Relaxed structures: Fm-3m LiCl(100) on I4/mmm Ca4P2O(001)

8 cells of LiCl(100) on 5 of Ca4P2O(001), with [010] along [2-10]; the film is strained by −1.4% and −1.4% in the plane and +1.2% along its normal. The learned potential PET-MAD placed the film on the substrate, for up to three pairs of terminations. DFT then relaxed up to 6 Å on each side of the interface, with the rest of the substrate held and the rest of the film rigid, and the same atoms of each slab alone.

The interface (60 Ca, 64 Cl, 64 Li, 15 O and 30 P atoms), relaxed in r2SCAN+rVV10:
233
Lattice="4.4829 8.9659 0 -8.9659 4.4829 0 0 0 56" pbc="T T F"
Ca 0.003 0.005 7.418
Ca -4.48 4.488 7.418
Ca 0.002 4.488 7.418
Ca -4.48 8.971 7.418
Ca 0.003 8.971 7.418
P -2.247 2.239 7.867
P -6.73 6.722 7.867
P -2.247 6.722 7.867
P 2.236 6.722 7.867
P -2.247 11.205 7.867
Ca -0.003 2.241 9.931
Ca -6.727 4.482 9.928
O -4.484 4.481 9.888
Ca -2.244 4.482 9.928
O -0.001 4.481 9.888
Ca 2.239 4.482 9.928
Ca -4.486 6.724 9.931
Ca -0.003 6.724 9.931
O -4.484 8.964 9.888
Ca -2.244 8.965 9.928
O -0.001 8.964 9.888
Ca 2.239 8.965 9.928
O 4.482 8.964 9.888
Ca -4.486 11.207 9.931
Ca -0.003 11.207 9.931
P -2.241 2.241 11.988
P -6.724 6.724 11.988
P -2.241 6.724 11.988
P 2.241 6.724 11.988
P -2.241 11.207 11.988
Ca 0 0 12.547
Ca -4.483 4.483 12.547
Ca 0 4.483 12.547
Ca -4.483 8.966 12.547
Ca 0 8.966 12.547
Ca -2.241 2.241 14.851
Ca -6.724 6.724 14.851
Ca -2.241 6.724 14.851
Ca 2.241 6.724 14.851
Ca -2.241 11.207 14.851
P 0 0 15.41
P -4.483 4.483 15.41
P 0 4.483 15.41
P -4.483 8.966 15.41
P 0 8.966 15.41
Ca -4.483 2.241 17.451
O -2.241 2.241 17.451
Ca 0 2.241 17.451
Ca -6.724 4.483 17.451
Ca -2.241 4.483 17.451
Ca 2.241 4.483 17.451
O -6.724 6.724 17.451
Ca -4.483 6.724 17.451
O -2.241 6.724 17.451
Ca 0 6.724 17.451
O 2.241 6.724 17.451
Ca -2.242 8.966 17.451
Ca 2.241 8.966 17.451
Ca -4.483 11.207 17.451
O -2.241 11.207 17.451
P 0 0 19.492
P -4.483 4.483 19.492
P 0 4.483 19.492
P -4.483 8.966 19.492
P 0 8.966 19.492
Ca -2.241 2.241 20.052
Ca -6.724 6.724 20.052
Ca -2.241 6.724 20.052
Ca 2.241 6.724 20.052
Ca -2.241 11.207 20.052
Ca 0 0 22.355
Ca -4.483 4.483 22.355
Ca 0 4.483 22.355
Ca -4.483 8.966 22.355
Ca 0 8.966 22.355
P -2.241 2.241 22.914
P -6.724 6.724 22.914
P -2.241 6.724 22.914
P 2.241 6.724 22.914
P -2.241 11.207 22.914
Ca 0.011 2.236 24.922
Ca -2.245 4.47 24.925
O 0.001 4.48 24.91
Ca 2.246 4.495 24.919
Ca -0.014 6.726 24.927
O -8.958 4.487 25.035
Ca -6.713 4.475 24.995
O -4.479 4.474 25.04
Ca -4.48 6.725 25.017
O -4.487 8.976 25.037
Ca -2.252 8.974 24.996
O -0.008 8.961 25.036
Ca 2.241 8.966 25.007
Ca -4.471 11.22 24.985
Ca -0.012 11.196 24.993
P -2.167 2.242 26.996
P -2.233 6.645 26.995
P 2.167 6.719 26.997
P -6.728 6.8 26.999
P -2.245 11.209 27.004
Ca 0.008 4.47 27.371
Ca -4.566 9.058 27.543
Ca -4.404 4.41 27.552
Ca -8.902 4.555 27.55
Ca -0.065 8.889 27.55
Li -1.733 2.327 29.506
Li -2.12 6.171 29.497
Li 1.728 6.655 29.505
Li -6.731 7.17 29.503
Cl -0.099 4.462 30.061
Cl -3.663 3.396 30.281
Cl -7.925 5.304 30.28
Cl -4.447 6.666 30.296
Cl -0.996 8.071 30.272
Cl 2.267 8.941 30.281
Cl -5.378 9.92 30.271
Li -5.776 4.36 30.841
Li -3.237 8.907 30.833
Li -0.046 10.187 30.847
Cl -2.278 11.135 30.813
Li -4.47 12.138 30.828
Li -0.017 4.43 32.968
Cl -1.156 2.201 33.066
Li -7.935 5.643 33.142
Cl -2.242 5.57 33.074
Li -4.495 6.664 33.093
Cl 1.13 6.659 33.06
Cl -6.752 7.77 33.056
Li 2.231 8.915 33.102
Li -5.712 9.953 33.145
Li -3.282 3.386 33.151
Cl -5.624 4.464 33.174
Li -1.054 7.697 33.157
Cl -3.374 8.867 33.175
Cl 0.025 10.036 33.178
Li -2.263 11.147 33.205
Cl -4.539 12.27 33.171
Li -1.135 2.185 35.697
Cl -3.377 3.306 35.697
Li -5.618 4.427 35.697
Cl -0.014 4.427 35.697
Cl -7.859 5.547 35.697
Li -2.256 5.547 35.697
Cl -4.497 6.668 35.697
Li 1.106 6.668 35.697
Li -6.739 7.789 35.697
Cl -1.135 7.789 35.697
Li -3.377 8.91 35.697
Cl 2.227 8.91 35.697
Cl -5.618 10.03 35.697
Li -0.014 10.03 35.697
Cl -2.256 11.151 35.697
Li -4.497 12.272 35.697
Cl -1.135 2.185 38.268
Li -3.377 3.306 38.268
Cl -5.618 4.427 38.268
Li -0.014 4.427 38.268
Li -7.859 5.547 38.268
Cl -2.256 5.547 38.268
Li -4.497 6.668 38.268
Cl 1.106 6.668 38.268
Cl -6.739 7.789 38.268
Li -1.135 7.789 38.268
Cl -3.377 8.91 38.268
Li 2.227 8.91 38.268
Li -5.618 10.03 38.268
Cl -0.014 10.03 38.268
Li -2.256 11.151 38.268
Cl -4.497 12.272 38.268
Li -1.135 2.185 40.839
Cl -3.377 3.306 40.839
Li -5.618 4.427 40.839
Cl -0.014 4.427 40.839
Cl -7.859 5.547 40.839
Li -2.256 5.547 40.839
Cl -4.497 6.668 40.839
Li 1.106 6.668 40.839
Li -6.739 7.789 40.839
Cl -1.135 7.789 40.839
Li -3.377 8.91 40.839
Cl 2.227 8.91 40.839
Cl -5.618 10.03 40.839
Li -0.014 10.03 40.839
Cl -2.256 11.151 40.839
Li -4.497 12.272 40.839
Cl -1.135 2.185 43.41
Li -3.377 3.306 43.41
Cl -5.618 4.427 43.41
Li -0.014 4.427 43.41
Li -7.859 5.547 43.41
Cl -2.256 5.547 43.41
Li -4.497 6.668 43.41
Cl 1.106 6.668 43.41
Cl -6.739 7.789 43.41
Li -1.135 7.789 43.41
Cl -3.377 8.91 43.41
Li 2.227 8.91 43.41
Li -5.618 10.03 43.41
Cl -0.014 10.03 43.41
Li -2.256 11.151 43.41
Cl -4.497 12.272 43.41
Li -1.127 2.189 46.019
Cl -3.377 3.304 45.953
Li -5.61 4.43 46.019
Cl -0.015 4.425 45.953
Cl -7.86 5.545 45.953
Li -2.248 5.551 46.019
Cl -4.498 6.666 45.953
Li 1.114 6.671 46.019
Li -6.731 7.792 46.019
Cl -1.135 7.787 45.953
Li -3.369 8.913 46.019
Cl 2.227 8.907 45.953
Cl -5.618 10.028 45.953
Li -0.006 10.034 46.019
Cl -2.256 11.149 45.953
Li -4.489 12.275 46.019
Li -3.373 3.306 48.398
Li -0.011 4.427 48.398
Li -7.856 5.548 48.398
Li -4.494 6.668 48.398
Li -1.132 7.789 48.398
Li 2.23 8.91 48.398
Li -5.615 10.03 48.398
Li -2.253 11.151 48.398
Cl -1.133 2.183 48.579
Cl -5.616 4.424 48.579
Cl -2.254 5.545 48.579
Cl 1.108 6.665 48.579
Cl -6.737 7.786 48.579
Cl -3.374 8.907 48.579
Cl -0.012 10.028 48.579
Cl -4.495 12.269 48.579

The strained slab of Fm-3m LiCl(100) alone (64 Cl and 64 Li atoms), relaxed in r2SCAN+rVV10:
128
Lattice="4.4829 8.9659 0 -8.9659 4.4829 0 0 0 32" pbc="T T F"
Cl -3.375 3.302 6.975
Cl -0.014 4.422 6.975
Cl -7.858 5.542 6.974
Cl -4.496 6.662 6.974
Cl -1.133 7.785 6.973
Cl 2.227 8.905 6.977
Cl -5.617 10.025 6.974
Cl -2.255 11.146 6.973
Li -1.135 2.182 7.165
Li -5.615 4.421 7.164
Li -2.254 5.547 7.163
Li 1.108 6.665 7.165
Li -6.736 7.786 7.163
Li -3.376 8.909 7.164
Li -0.012 10.027 7.165
Li -4.492 12.271 7.164
Li -3.375 3.304 9.524
Li -0.013 4.424 9.517
Li -7.858 5.546 9.522
Li -4.495 6.666 9.518
Li -1.132 7.786 9.522
Li 2.23 8.907 9.52
Li -5.616 10.027 9.522
Li -2.254 11.149 9.526
Cl -1.134 2.182 9.601
Cl -5.617 4.424 9.6
Cl -2.254 5.544 9.6
Cl 1.108 6.665 9.599
Cl -6.737 7.785 9.601
Cl -3.375 8.906 9.6
Cl -0.013 10.028 9.6
Cl -4.497 12.268 9.6
Li -1.134 2.184 12.145
Cl -3.376 3.304 12.145
Li -5.617 4.425 12.145
Cl -0.014 4.425 12.145
Cl -7.859 5.546 12.145
Li -2.255 5.546 12.145
Cl -4.497 6.667 12.145
Li 1.107 6.667 12.145
Li -6.738 7.787 12.145
Cl -1.134 7.787 12.145
Li -3.376 8.908 12.145
Cl 2.228 8.908 12.145
Cl -5.617 10.029 12.145
Li -0.014 10.029 12.145
Cl -2.255 11.15 12.145
Li -4.497 12.27 12.145
Cl -1.134 2.184 14.717
Li -3.376 3.304 14.717
Cl -5.617 4.425 14.717
Li -0.014 4.425 14.717
Li -7.859 5.546 14.717
Cl -2.255 5.546 14.717
Li -4.497 6.667 14.717
Cl 1.107 6.667 14.717
Cl -6.738 7.787 14.717
Li -1.134 7.787 14.717
Cl -3.376 8.908 14.717
Li 2.228 8.908 14.717
Li -5.617 10.029 14.717
Cl -0.014 10.029 14.717
Li -2.255 11.15 14.717
Cl -4.497 12.27 14.717
Li -1.134 2.184 17.288
Cl -3.376 3.304 17.288
Li -5.617 4.425 17.288
Cl -0.014 4.425 17.288
Cl -7.859 5.546 17.288
Li -2.255 5.546 17.288
Cl -4.497 6.667 17.288
Li 1.107 6.667 17.288
Li -6.738 7.787 17.288
Cl -1.134 7.787 17.288
Li -3.376 8.908 17.288
Cl 2.228 8.908 17.288
Cl -5.617 10.029 17.288
Li -0.014 10.029 17.288
Cl -2.255 11.15 17.288
Li -4.497 12.27 17.288
Cl -1.134 2.184 19.859
Li -3.376 3.304 19.859
Cl -5.617 4.425 19.859
Li -0.014 4.425 19.859
Li -7.859 5.546 19.859
Cl -2.255 5.546 19.859
Li -4.497 6.667 19.859
Cl 1.107 6.667 19.859
Cl -6.738 7.787 19.859
Li -1.134 7.787 19.859
Cl -3.376 8.908 19.859
Li 2.228 8.908 19.859
Li -5.617 10.029 19.859
Cl -0.014 10.029 19.859
Li -2.255 11.15 19.859
Cl -4.497 12.27 19.859
Cl -3.376 3.302 22.402
Cl -0.014 4.423 22.402
Cl -7.859 5.544 22.402
Cl -4.497 6.665 22.402
Cl -1.135 7.785 22.402
Cl 2.228 8.906 22.402
Cl -5.618 10.027 22.402
Cl -2.255 11.148 22.402
Li -1.126 2.187 22.467
Li -5.609 4.429 22.467
Li -2.247 5.549 22.467
Li 1.115 6.67 22.467
Li -6.73 7.791 22.467
Li -3.368 8.912 22.467
Li -0.006 10.032 22.467
Li -4.489 12.274 22.467
Li -3.373 3.305 24.847
Li -0.01 4.425 24.847
Li -7.856 5.546 24.847
Li -4.493 6.667 24.847
Li -1.131 7.788 24.847
Li 2.231 8.908 24.847
Li -5.614 10.029 24.847
Li -2.252 11.15 24.847
Cl -1.132 2.181 25.027
Cl -5.615 4.423 25.027
Cl -2.253 5.543 25.027
Cl 1.109 6.664 25.027
Cl -6.736 7.785 25.027
Cl -3.374 8.906 25.027
Cl -0.012 10.026 25.027
Cl -4.495 12.268 25.027
